Relaxed crystal structures

Nb2MoC3 (P-3m1), relaxed in r2SCAN:
{"group": "P-3m1", "cell": {"a": 3.142, "c": 7.678}, "sites": [["Mo", "1a", 0, 0, 0], ["Nb", "2d", "1/3", "2/3", 0.3304], ["C", "1b", 0, 0, 0.5], ["C", "2d", "1/3", "2/3", 0.8381]]}

Ta4C3Sb2 (P-3m1), relaxed in r2SCAN:
{"group": "P-3m1", "cell": {"a": 3.186, "c": 16.407}, "sites": [["C", "1a", 0, 0, 0], ["Ta", "2d", "1/3", "2/3", 0.0804], ["C", "2d", "2/3", "1/3", 0.157], ["Ta", "2c", 0, 0, 0.2275], ["Sb", "2d", "1/3", "2/3", 0.3722]]}

Ta4Sn2C3 (P-3m1), relaxed in r2SCAN:
{"group": "P-3m1", "cell": {"a": 3.152, "c": 16.625}, "sites": [["C", "1a", 0, 0, 0], ["Ta", "2d", "1/3", "2/3", 0.08], ["C", "2d", "2/3", "1/3", 0.1567], ["Ta", "2c", 0, 0, 0.2274], ["Sn", "2d", "1/3", "2/3", 0.3799]]}

SrPdC4 (P6/mmm), relaxed in r2SCAN:
{"group": "P6/mmm", "cell": {"a": 4.9, "c": 8.878}, "sites": [["C", "2c", "1/3", "2/3", 0], ["C", "6l", 0.167, 0.334, 0], ["Sr", "2e", 0, 0, 0.3015], ["Pd", "2d", "1/3", "2/3", 0.5]]}

Cs2Hg3C22 (Cmmm), relaxed in r2SCAN:
{"group": "Cmmm", "cell": {"a": 4.281, "b": 27.195, "c": 6.564}, "sites": [["C", "4g", 0.3331, 0, 0], ["C", "8p", 0.3331, 0.091, 0], ["C", "8p", 0.3332, 0.182, 0], ["C", "8p", 0.3331, 0.2727, 0], ["C", "8p", 0.3334, 0.3634, 0], ["C", "8p", 0.3332, 0.4546, 0], ["Hg", "2c", 0.5, 0, 0.5], ["Cs", "4j", 0, 0.1054, 0.5], ["Hg", "4j", 0, 0.288, 0.5]]}

K2Hg3C22 (Cmmm), relaxed in r2SCAN:
{"group": "Cmmm", "cell": {"a": 4.272, "b": 27.109, "c": 6.449}, "sites": [["C", "4g", 0.3333, 0, 0], ["C", "8p", 0.3332, 0.0909, 0], ["C", "8p", 0.3334, 0.182, 0], ["C", "8p", 0.3332, 0.2727, 0], ["C", "8p", 0.3334, 0.3635, 0], ["C", "8p", 0.3333, 0.4546, 0], ["Hg", "2c", 0.5, 0, 0.5], ["K", "4j", 0, 0.1061, 0.5], ["Hg", "4j", 0, 0.2909, 0.5]]}

Cs2Hg3C22 (P2/m), relaxed in r2SCAN:
{"group": "P2/m", "cell": {"a": 8.563, "b": 6.586, "c": 13.757, "beta": 99}, "sites": [["Cs", "2m", 0.0447, 0, 0.2526], ["Cs", "2m", 0.4382, 0, 0.8297], ["Hg", "2m", 0.1778, 0, 0.0125], ["Hg", "2m", 0.188, 0, 0.5467], ["Hg", "2m", 0.4262, 0, 0.3958], ["C", "2n", 0.015, 0.5, 0.727], ["C", "2n", 0.0303, 0.5, 0.4547], ["C", "2n", 0.0605, 0.5, 0.9092], ["C", "2n", 0.0758, 0.5, 0.6361], ["C", "2n", 0.1059, 0.5, 0.0908], ["C", "2n", 0.1213, 0.5, 0.8182], ["C", "2n", 0.1516, 0.5, 0.273], ["C", "2n", 0.1667, 0.5, 0.0001], ["C", "2n", 0.1971, 0.5, 0.4547], ["C", "2n", 0.2123, 0.5, 0.1819], ["C", "2n", 0.2424, 0.5, 0.6361], ["C", "2n", 0.5149, 0.5, 0.7271], ["C", "2n", 0.5303, 0.5, 0.4546], ["C", "2n", 0.5604, 0.5, 0.909], ["C", "2n", 0.5756, 0.5, 0.6362], ["C", "2n", 0.6059, 0.5, 0.0909], ["C", "2n", 0.6212, 0.5, 0.8181], ["C", "2n", 0.6513, 0.5, 0.2729], ["C", "2n", 0.6669, 0.5, 0], ["C", "2n", 0.697, 0.5, 0.4546], ["C", "2n", 0.7122, 0.5, 0.1819], ["C", "2n", 0.7422, 0.5, 0.6361]]}

Rb2Hg3C22 (P2/m), relaxed in r2SCAN:
{"group": "P2/m", "cell": {"a": 6.536, "b": 6.6, "c": 8.889, "beta": 93.15}, "sites": [["Rb", "2m", -0.0974, 0, 0.2505], ["Hg", "1g", 0.5, 0, 0.5], ["Hg", "2m", 0.3862, 0, 0.1436], ["C", "2n", 0.0606, 0.5, 0.8487], ["C", "2n", 0.1517, 0.5, 0.1212], ["C", "2n", 0.2427, 0.5, 0.3939], ["C", "2n", 0.3336, 0.5, 0.6666], ["C", "2n", 0.4244, 0.5, 0.9394], ["C", "2n", 0.515, 0.5, 0.2121], ["C", "2n", 0.6059, 0.5, 0.4849], ["C", "2n", 0.6968, 0.5, 0.7574], ["C", "2n", 0.7876, 0.5, 0.0302], ["C", "2n", 0.8786, 0.5, 0.303], ["C", "2n", 0.9694, 0.5, 0.5757]]}

SrPtC4 (P6/mmm), relaxed in r2SCAN:
{"group": "P6/mmm", "cell": {"a": 4.884, "c": 8.862}, "sites": [["C", "2c", "1/3", "2/3", 0], ["C", "6l", 0.167, 0.334, 0], ["Sr", "2e", 0, 0, 0.3038], ["Pt", "2d", "1/3", "2/3", 0.5]]}

Cs2Hg3C22 (C2/m), relaxed in r2SCAN:
{"group": "C2/m", "cell": {"a": 27.187, "b": 4.28, "c": 8.125, "beta": 126.02}, "sites": [["C", "4g", 0, 0.1667, 0], ["C", "8j", 0.0891, 0.1668, -0.0106], ["C", "8j", 0.1798, 0.1669, -0.012], ["C", "8j", 0.2735, 0.1667, 0.0042], ["C", "8j", 0.366, 0.1668, 0.0137], ["C", "8j", 0.4557, 0.1666, 0.0071], ["Hg", "2c", 0, 0, 0.5], ["Cs", "4i", 0.3957, 0, 0.5055], ["Hg", "4i", 0.2118, 0, 0.4977]]}

Cs2Hg3C22 (P-1), relaxed in r2SCAN:
{"group": "P-1", "cell": {"a": 8.268, "b": 8.295, "c": 12.919, "alpha": 87.33, "beta": 77.55, "gamma": 62.26}, "sites": [["Cs", "2i", 0.1069, 0.0622, 0.336], ["Cs", "2i", 0.2845, 0.4531, 0.7572], ["Hg", "2i", 0.1463, 0.3135, 0.0421], ["Hg", "2i", 0.3409, 0.6744, 0.4865], ["Hg", "2i", 0.4638, 0.934, 0.1065], ["C", "2i", 0.0084, 0.9479, 0.0458], ["C", "2i", 0.0393, 0.7364, 0.2279], ["C", "2i", 0.0553, 0.6313, 0.3192], ["C", "2i", 0.0838, 0.4172, 0.5002], ["C", "2i", 0.097, 0.3084, 0.59], ["C", "2i", 0.1277, 0.097, 0.7722], ["C", "2i", 0.1418, 0.9898, 0.8627], ["C", "2i", 0.1745, 0.7807, 0.0456], ["C", "2i", 0.1914, 0.6767, 0.1372], ["C", "2i", 0.2221, 0.4649, 0.3192], ["C", "2i", 0.2371, 0.3587, 0.4102], ["C", "2i", 0.2634, 0.1421, 0.59], ["C", "2i", 0.2784, 0.0355, 0.6809], ["C", "2i", 0.3081, 0.8226, 0.8624], ["C", "2i", 0.3242, 0.7179, 0.9539], ["C", "2i", 0.3587, 0.5106, 0.1375], ["C", "2i", 0.3741, 0.4047, 0.2285], ["C", "2i", 0.4036, 0.192, 0.4101], ["C", "2i", 0.4169, 0.0836, 0.5001], ["C", "2i", 0.4445, 0.868, 0.6805], ["C", "2i", 0.4594, 0.7615, 0.7714], ["C", "2i", 0.4913, 0.5517, 0.954]]}

Cs2Hg3C22 (P2/m), relaxed in r2SCAN:
{"group": "P2/m", "cell": {"a": 6.552, "b": 6.587, "c": 8.897, "beta": 93.18}, "sites": [["Cs", "2m", 0.4164, 0, 0.7567], ["Hg", "1a", 0, 0, 0], ["Hg", "2m", 0.0978, 0, 0.3526], ["C", "2n", 0.0152, 0.5, 0.2119], ["C", "2n", 0.0759, 0.5, 0.0606], ["C", "2n", 0.1058, 0.5, 0.4847], ["C", "2n", 0.1666, 0.5, 0.3334], ["C", "2n", 0.1966, 0.5, 0.7575], ["C", "2n", 0.2576, 0.5, 0.606], ["C", "2n", 0.2872, 0.5, 0.0302], ["C", "2n", 0.3486, 0.5, 0.8787], ["C", "2n", 0.3785, 0.5, 0.303], ["C", "2n", 0.4395, 0.5, 0.1516], ["C", "2n", 0.4694, 0.5, 0.5758]]}

Cs2Hg3C22 (Cmcm), relaxed in r2SCAN:
{"group": "Cmcm", "cell": {"a": 4.281, "b": 27.19, "c": 13.131}, "sites": [["C", "8e", 0.1668, 0, 0], ["C", "16h", 0.1668, 0.091, -0.0044], ["C", "16h", 0.1669, 0.1819, -0.005], ["C", "16h", 0.1666, 0.2727, 0.0018], ["C", "16h", 0.1668, 0.3636, 0.0056], ["C", "16h", 0.1666, 0.4545, 0.0031], ["Hg", "4c", 0, 0.917, 0.25], ["Cs", "4c", 0, 0.3115, 0.25], ["Cs", "4c", 0, 0.5226, 0.25], ["Hg", "4c", 0, 0.1299, 0.25], ["Hg", "4c", 0, 0.7055, 0.25]]}
